Relaxed surfaces of VLiO4H2 (C2)

Miller indices refer to the conventional cell with roughly a = 4.4 Å, b = 9.3 Å, c = 4.4 Å, beta = 90.5°. A slab's termination, or an adsorbate's site, needn't be the most stable one. Unless it was free, the lattice is the bulk crystal's, which may come from another functional.

A (111) slab (8 H, 4 Li, 16 O and 4 V atoms), relaxed in r2SCAN+rVV10 with the first 10 atoms held:
32
Lattice="4.9835 0 0 -1.8874 5.8735 0 0 0 26.5731" pbc="T T F"
V 3.05 2.581 12.308
Li 2.138 5.528 12.32
O 4.331 1.572 12.627
O 3.503 4.148 12.627
H 0.761 1.936 13.055
H -0.168 4.66 13.202
O 1.708 2.13 13.371
O 0.702 5.05 13.555
Li 2.105 2.241 15.281
V 1.129 5.167 15.269
H 2.489 4.767 7.098
O 2.43 5.621 7.54
V -1.861 5.804 9.166
O 0.513 1.5 9.357
O -0.573 4.787 9.397
Li -0.652 2.933 9.712
H 0.929 5.239 9.99
H 1.941 1.999 10.147
O 1.83 5.454 10.347
O 2.687 2.517 10.529
O 3.45 0.864 15.504
O 2.449 4.183 15.497
H -1.144 4.536 16.023
H -0.115 1.396 16.113
O -0.189 4.691 16.335
O 0.758 1.745 16.402
V 0.903 1.944 18.215
Li 0.101 4.741 18.366
O 1.451 3.461 18.501
O 2.032 0.678 18.843
O 4.393 1.752 18.818
H 2.951 1.051 18.952
